Relaxed structures from a DFT study of the reaction O-Hf(NEtMe)3* + O3 → O-Hf(NEtMe)2(NMeCHMe-OOOH)* (oxidant's insertion; following O-H* + Hf(NEtMe)4 → O-Hf(NEtMe)3* + HNEtMe; the grafted Hf is bonded to two O of the surface) on hydroxylated monoclinic HfO2(-111), with 2.3 terminal OH and 2.3 bridging OH per nm²

They can include metastable forms and reference structures, such as a clean host or a free molecule. Learned potentials proposed many of the starting structures, and made any amorphous part.

A slab (C9H35Hf37N3O81), relaxed in r2SCAN+rVV10 with the first 45 atoms held:
165
Lattice="11.8704 0 0 -4.9449 11.0328 0 0 0 30" pbc="T T F"
H 5.751 0.775 6.004
H 0.148 4.439 6
H 6.411 8.122 6.001
O 6.536 0.742 6.556
O 0.933 4.409 6.553
O 7.196 8.091 6.554
H 7.313 2.317 6.789
H 1.708 5.995 6.787
H -3.897 9.674 6.787
O 7.827 3.063 7.194
O 2.221 6.74 7.193
O -3.384 10.418 7.194
O 10.59 0.437 7.717
O 4.985 4.115 7.717
O -0.62 7.793 7.717
O 4.18 0.523 7.891
O -1.425 4.201 7.891
O 4.84 7.878 7.891
O 1.743 1.992 8.309
Hf 9.5 2.307 8.263
O 8.008 5.67 8.308
Hf 3.895 5.984 8.263
O 2.403 9.348 8.307
Hf -1.71 9.662 8.263
Hf 6.26 0.164 8.485
O 8.253 0.694 8.528
Hf 3.756 2.563 8.468
Hf 0.655 3.841 8.484
O 2.648 4.372 8.528
Hf -1.849 6.241 8.467
Hf 6.92 7.519 8.484
O -2.957 8.05 8.527
Hf 4.416 9.918 8.467
Hf 0.508 0.409 8.787
Hf 6.774 4.087 8.787
Hf 1.168 7.764 8.787
O 5.817 2.116 9.188
O 0.213 5.793 9.187
O 6.478 9.47 9.187
O -0.556 2.245 9.378
O 5.71 5.923 9.378
O 0.104 9.6 9.378
O 8.502 3.201 9.728
O 2.897 6.879 9.728
O -2.708 10.556 9.728
O 3.698 2.753 10.43
O -1.909 6.445 10.437
O 4.358 10.117 10.431
O 6.607 0.143 10.79
O 1.004 3.822 10.794
O 7.284 7.507 10.797
O 0.206 0.296 10.942
O 6.474 3.977 10.936
O 0.864 7.662 10.943
Hf 5.498 1.971 11.286
Hf -0.125 5.664 11.312
Hf 6.156 9.332 11.289
Hf 5.999 5.96 11.53
O 4.226 0.412 11.631
Hf -0.273 2.28 11.569
O -1.384 4.085 11.611
O 4.884 7.772 11.603
Hf 0.384 9.636 11.599
O 9.624 1.674 11.672
O 4.021 5.363 11.661
Hf 2.902 7.181 11.739
O -1.587 9.034 11.684
Hf -2.688 10.842 11.747
Hf 8.518 3.485 11.752
Hf 8.358 0.115 11.975
Hf 2.758 3.804 11.958
Hf -2.822 7.459 12.009
O 1.779 1.779 12.344
O 8.036 5.465 12.355
O 2.419 9.155 12.354
O 7.232 1.945 12.505
O 1.637 5.639 12.493
O -3.97 9.313 12.518
O 4.57 3.013 12.822
O 5.205 10.354 12.833
O -1.054 6.664 12.869
O -0.274 2.544 13.602
O 5.976 6.223 13.559
O 0.347 9.88 13.644
O 8.817 3.491 13.919
O 3.201 7.199 13.899
O 2.43 3.674 14.035
O -2.387 10.859 13.974
O -3.166 7.354 14.11
O 3.077 11.006 14.072
Hf 1.469 1.677 14.458
Hf 7.713 5.344 14.465
Hf 2.103 9.035 14.491
O 0.005 5.041 14.74
O 6.252 8.74 14.721
O 5.612 1.403 14.81
Hf 7.616 1.915 14.797
Hf 4.515 3.241 14.767
Hf 1.989 5.595 14.763
Hf -3.658 9.289 14.756
Hf 5.134 10.561 14.791
Hf -1.097 6.83 14.914
O 0.233 0.089 14.995
O 6.523 3.771 14.996
Hf 4.986 7.152 15.016
O 0.927 7.425 15.022
Hf -1.277 3.487 15.127
Hf -0.614 10.907 15.205
O 9.686 1.52 15.357
O 4.077 5.256 15.387
O 3.274 1.746 15.482
O 9.464 5.31 15.478
O -1.513 8.897 15.494
O 3.921 9.006 15.566
O 0.491 2.637 16.114
O 6.673 6.392 16.1
O 1.167 10.07 16.101
H 1.002 3.412 16.484
H 7.181 7.144 16.47
H 1.7 10.809 16.494
O 7.392 1.356 16.75
O 1.811 4.925 16.7
O -3.805 8.785 16.747
H 2.678 4.85 17.111
H 1.678 0.497 17.216
H 8.213 1.329 17.25
O -0.863 4.502 17.394
N -1.01 6.842 17.37
H 0.499 8.317 17.38
H -0.448 2.08 17.511
O 10.076 3.351 17.462
Hf -2.095 8.759 17.597
N -1.334 10.791 17.623
H 2.837 1.719 17.673
H 1.073 6.736 17.848
C 2.495 0.709 17.914
H 9.304 5.564 17.852
C 0.224 7.417 17.947
H 5.202 1.083 18.148
C -1.501 5.676 18.058
O 10.71 2.312 18.17
H 0.612 10.409 18.378
C 4.77 0.124 18.46
H 7.656 7.104 18.867
H 0.105 7.678 19.009
C 1.916 0.714 19.325
H 6.492 9.238 19.266
H 1.146 1.489 19.375
H 4.495 0.209 19.514
C -1.192 5.512 19.529
N -2.724 8.419 19.532
H -3.486 10.793 19.583
H -0.118 5.431 19.689
C 7.905 7.684 19.763
H -1.657 4.59 19.879
H 2.66 0.96 20.084
H -1.588 6.348 20.099
C 6.71 8.571 20.102
H 5.823 7.963 20.297
H 8.058 6.946 20.568
H -1.145 9.34 20.567
C -2.094 8.834 20.767
H 6.897 9.179 20.989
H -2.71 9.535 21.346
H -1.879 7.979 21.427

A slab (C9H35Hf37N3O81), relaxed in r2SCAN+rVV10 with the first 45 atoms held:
165
Lattice="11.8704 0 0 -4.9449 11.0328 0 0 0 30" pbc="T T F"
H 5.751 0.775 6.004
H 0.148 4.439 6
H 6.411 8.122 6.001
O 6.536 0.742 6.556
O 0.933 4.409 6.553
O 7.196 8.091 6.554
H 7.313 2.317 6.789
H 1.708 5.995 6.787
H -3.897 9.674 6.787
O 7.827 3.063 7.194
O 2.221 6.74 7.193
O -3.384 10.418 7.194
O 10.59 0.437 7.717
O 4.985 4.115 7.717
O -0.62 7.793 7.717
O 4.18 0.523 7.891
O -1.425 4.201 7.891
O 4.84 7.878 7.891
O 1.743 1.992 8.309
Hf 9.5 2.307 8.263
O 8.008 5.67 8.308
Hf 3.895 5.984 8.263
O 2.403 9.348 8.307
Hf -1.71 9.662 8.263
Hf 6.26 0.164 8.485
O 8.253 0.694 8.528
Hf 3.756 2.563 8.468
Hf 0.655 3.841 8.484
O 2.648 4.372 8.528
Hf -1.849 6.241 8.467
Hf 6.92 7.519 8.484
O -2.957 8.05 8.527
Hf 4.416 9.918 8.467
Hf 0.508 0.409 8.787
Hf 6.774 4.087 8.787
Hf 1.168 7.764 8.787
O 5.817 2.116 9.188
O 0.213 5.793 9.187
O 6.478 9.47 9.187
O -0.556 2.245 9.378
O 5.71 5.923 9.378
O 0.104 9.6 9.378
O 8.502 3.201 9.728
O 2.897 6.879 9.728
O -2.708 10.556 9.728
O 3.698 2.753 10.43
O -1.909 6.446 10.438
O 4.359 10.118 10.431
O 6.607 0.144 10.791
O 1.004 3.823 10.794
O 7.284 7.507 10.797
O 0.206 0.297 10.942
O 6.474 3.978 10.936
O 0.863 7.661 10.944
Hf 5.497 1.971 11.286
Hf -0.124 5.664 11.311
Hf 6.157 9.332 11.289
Hf 5.999 5.96 11.53
O 4.226 0.412 11.631
Hf -0.274 2.28 11.567
O -1.385 4.085 11.61
O 4.884 7.772 11.602
Hf 0.384 9.637 11.601
O 9.623 1.675 11.673
O 4.021 5.362 11.661
Hf 2.902 7.18 11.738
O -1.586 9.033 11.683
Hf -2.688 10.842 11.747
Hf 8.517 3.485 11.751
Hf 8.358 0.115 11.975
Hf 2.758 3.804 11.959
Hf -2.823 7.46 12.009
O 1.778 1.779 12.343
O 8.036 5.466 12.355
O 2.423 9.155 12.35
O 7.231 1.945 12.506
O 1.635 5.638 12.494
O -3.97 9.313 12.517
O 4.568 3.012 12.824
O 5.206 10.354 12.834
O -1.054 6.663 12.871
O -0.276 2.547 13.601
O 5.976 6.225 13.559
O 0.35 9.877 13.643
O 8.816 3.49 13.918
O 3.201 7.197 13.899
O 2.429 3.675 14.036
O -2.385 10.858 13.975
O -3.163 7.356 14.112
O 3.078 11.007 14.071
Hf 1.467 1.675 14.456
Hf 7.712 5.344 14.465
Hf 2.105 9.034 14.485
O 0.004 5.042 14.747
O 6.255 8.741 14.724
O 5.608 1.409 14.816
Hf 7.616 1.916 14.796
Hf 4.509 3.24 14.769
Hf 1.989 5.596 14.764
Hf -3.654 9.292 14.758
Hf 5.136 10.559 14.791
Hf -1.099 6.83 14.911
O 0.233 0.091 14.995
O 6.519 3.773 14.992
Hf 4.986 7.153 15.016
O 0.926 7.424 15.024
Hf -1.279 3.484 15.125
Hf -0.609 10.912 15.216
O 9.684 1.521 15.358
O 4.076 5.255 15.389
O 3.261 1.743 15.489
O 9.464 5.308 15.478
O -1.507 8.9 15.502
O 3.924 9.004 15.563
O 0.49 2.639 16.116
O 6.676 6.395 16.101
O 1.187 10.07 16.089
H 1.002 3.417 16.478
H 7.184 7.15 16.461
H 1.716 10.805 16.49
O 1.807 4.926 16.701
O -3.792 8.797 16.745
O 7.39 1.37 16.753
H 2.67 4.84 17.116
H 1.848 0.651 17.233
H 8.214 1.345 17.25
O -0.871 4.511 17.418
N -1.046 6.847 17.399
H 0.518 8.26 17.369
H -0.444 2.081 17.51
O 10.079 3.348 17.466
Hf -2.083 8.773 17.604
N -1.213 10.784 17.573
H 3.547 2.525 17.722
H 9.273 5.553 17.84
H 1.034 6.666 17.857
C 2.589 0.604 18.035
C 0.216 7.383 17.957
C -1.537 5.672 18.07
O 10.714 2.311 18.17
H 5.425 0.868 18.273
H 0.652 10.161 18.375
C 2.944 2.019 18.474
C -0.061 10.974 18.486
H 2.025 2.594 18.611
H 7.701 7.289 18.795
H 2.086 0.113 18.883
H 0.115 7.669 19.015
H 3.487 2.028 19.419
C -1.259 5.521 19.548
H -0.382 11.006 19.531
N -2.714 8.615 19.574
H -0.188 5.429 19.729
C 7.976 7.775 19.736
H -1.744 4.613 19.906
H -1.646 6.376 20.097
H 7.107 8.369 20.055
H 8.119 6.973 20.474
H -1.704 10.124 20.597
C -2.384 9.296 20.814
H -3.297 9.756 21.229
H -0.782 8.028 21.545
C -1.741 8.421 21.888
H -2.377 7.577 22.16
H -1.562 9.004 22.794

A slab (C9H35Hf37N3O81), relaxed in r2SCAN+rVV10 with the first 45 atoms held:
165
Lattice="11.8704 0 0 -4.9449 11.0328 0 0 0 30" pbc="T T F"
H 5.751 0.775 6.004
H 0.148 4.439 6
H 6.411 8.122 6.001
O 6.536 0.742 6.556
O 0.933 4.409 6.553
O 7.196 8.091 6.554
H 7.313 2.317 6.789
H 1.708 5.995 6.787
H -3.897 9.674 6.787
O 7.827 3.063 7.194
O 2.221 6.74 7.193
O -3.384 10.418 7.194
O 10.59 0.437 7.717
O 4.985 4.115 7.717
O -0.62 7.793 7.717
O 4.18 0.523 7.891
O -1.425 4.201 7.891
O 4.84 7.878 7.891
O 1.743 1.992 8.309
Hf 9.5 2.307 8.263
O 8.008 5.67 8.308
Hf 3.895 5.984 8.263
O 2.403 9.348 8.307
Hf -1.71 9.662 8.263
Hf 6.26 0.164 8.485
O 8.253 0.694 8.528
Hf 3.756 2.563 8.468
Hf 0.655 3.841 8.484
O 2.648 4.372 8.528
Hf -1.849 6.241 8.467
Hf 6.92 7.519 8.484
O -2.957 8.05 8.527
Hf 4.416 9.918 8.467
Hf 0.508 0.409 8.787
Hf 6.774 4.087 8.787
Hf 1.168 7.764 8.787
O 5.817 2.116 9.188
O 0.213 5.793 9.187
O 6.478 9.47 9.187
O -0.556 2.245 9.378
O 5.71 5.923 9.378
O 0.104 9.6 9.378
O 8.502 3.201 9.728
O 2.897 6.879 9.728
O -2.708 10.556 9.728
O 3.697 2.753 10.429
O -1.905 6.453 10.439
O 4.359 10.119 10.431
O 6.608 0.14 10.788
O 1.006 3.832 10.794
O 7.285 7.506 10.799
O 0.204 0.296 10.942
O 6.472 3.978 10.937
O 0.867 7.662 10.948
Hf 5.499 1.969 11.284
Hf -0.127 5.665 11.313
Hf 6.156 9.334 11.29
Hf 5.998 5.961 11.526
O 4.227 0.411 11.631
Hf -0.275 2.282 11.56
O -1.388 4.086 11.595
O 4.882 7.773 11.599
Hf 0.387 9.637 11.607
O 9.625 1.671 11.668
O 4.016 5.366 11.66
Hf 2.902 7.184 11.74
O -1.583 9.03 11.688
Hf -2.685 10.842 11.748
Hf 8.518 3.478 11.754
Hf 8.357 0.115 11.977
Hf 2.759 3.805 11.956
Hf -2.82 7.458 12.014
O 1.777 1.784 12.331
O 8.038 5.464 12.35
O 2.429 9.159 12.357
O 7.226 1.937 12.501
O 1.629 5.642 12.515
O -3.968 9.311 12.514
O 4.568 3.013 12.82
O 5.203 10.352 12.839
O -1.054 6.647 12.883
O -0.285 2.568 13.589
O 5.975 6.226 13.554
O 0.358 9.873 13.648
O 8.812 3.463 13.908
O 3.203 7.2 13.901
O 2.435 3.684 14.033
O -2.377 10.854 13.967
O -3.168 7.357 14.119
O 3.096 11.024 14.083
Hf 1.468 1.677 14.443
Hf 7.715 5.335 14.447
Hf 2.106 9.037 14.497
O 6.253 8.747 14.723
Hf -3.652 9.303 14.744
O 5.609 1.412 14.81
Hf 7.611 1.923 14.807
Hf 4.509 3.237 14.764
O 0.027 5.053 14.839
Hf 1.994 5.602 14.757
Hf 5.139 10.568 14.799
O 0.225 0.096 14.938
Hf -1.101 6.832 14.929
O 6.516 3.778 14.99
Hf 4.992 7.16 15.014
Hf -1.257 3.458 15.148
O 0.934 7.426 15.053
Hf -0.605 10.916 15.229
O 9.682 1.549 15.437
O 4.077 5.26 15.393
O 9.482 5.277 15.415
O 3.258 1.741 15.47
O -1.513 8.903 15.498
O 3.93 9.008 15.566
O 0.501 2.625 16.058
O 6.687 6.392 16.094
O 1.196 10.07 16.091
H 1.053 3.33 16.456
H 7.187 7.143 16.469
H 1.713 10.803 16.508
O 1.903 4.905 16.748
O 7.364 1.393 16.765
O -3.82 8.89 16.752
H 2.822 4.836 17.033
H 1.952 0.801 17.336
H 8.189 1.372 17.258
N -1.24 6.795 17.378
O -1.275 4.358 17.451
H 8.984 5.588 17.534
H 0.328 8.19 17.557
Hf -2.119 8.81 17.593
N -1.149 10.804 17.559
H 3.851 2.549 17.656
H 0.849 6.563 17.807
C -1.893 5.649 17.972
C 0.017 7.236 18.015
C 2.753 0.714 18.073
H 1.087 4.507 18.055
H 5.549 0.711 18.359
H 0.643 9.995 18.394
C 3.253 2.103 18.453
O -0.557 3.613 18.476
C -0.013 10.855 18.512
H 2.393 2.744 18.65
O 0.548 4.381 18.899
H 2.301 0.275 18.973
H 7.19 8.205 19.04
H -0.069 7.359 19.1
H 3.861 2.082 19.358
C -2.023 5.564 19.476
H 7.007 10.615 19.497
H -0.384 10.871 19.543
N -2.734 8.77 19.561
H 9.353 4.629 19.736
H -2.65 6.395 19.794
C 7.72 8.613 19.905
H -1.073 5.606 19.999
C 7.031 9.907 20.328
H -0.856 8.918 20.507
H 6.002 9.709 20.635
H 7.627 7.868 20.712
C -1.92 8.888 20.755
H -4.33 10.383 21.167
H -2.139 9.796 21.333
H -2.073 8.031 21.429
